Relaxed structures from a DFT study of Ruddlesden-Popper Sr2TiO4; (001) film at 0% biaxial strain

They can include metastable forms, forms that only their symmetry keeps from distorting, and reference structures, such as a clean host or a free molecule. Many lattices were held, and may come from another functional. Learned potentials proposed many of the starting structures, and made any amorphous part.

A crystal, started in the Ruddlesden–Popper n = 1 structure (Sr2TiO4), relaxed in PBEsol while clamped as a (001) film:
{"group": "I4/mmm", "cell": {"a": 3.872, "c": 12.498}, "sites": [["O", "4c", 0, 0.5, 0], ["O", "4e", 0, 0, 0.1585], ["Sr", "4e", 0, 0, 0.3548], ["Ti", "2a", 0, 0, 0]]}

A crystal, started in the Ruddlesden–Popper n = 1 structure (Sr2TiO4), relaxed in r2SCAN+rVV10 while clamped as a (001) film:
{"group": "I4/mmm", "cell": {"a": 3.876, "c": 12.556}, "sites": [["O", "4c", 0, 0.5, 0], ["O", "4e", 0, 0, 0.1581], ["Sr", "4e", 0, 0, 0.3546], ["Ti", "2a", 0, 0, 0]]}

A crystal, started in the Ruddlesden–Popper n = 1 structure (Sr2TiO4), relaxed in LDA while clamped as a (001) film:
{"group": "I4/mmm", "cell": {"a": 3.834, "c": 12.378}, "sites": [["O", "4c", 0, 0.5, 0], ["O", "4e", 0, 0, 0.1589], ["Sr", "4e", 0, 0, 0.3548], ["Ti", "2a", 0, 0, 0]]}
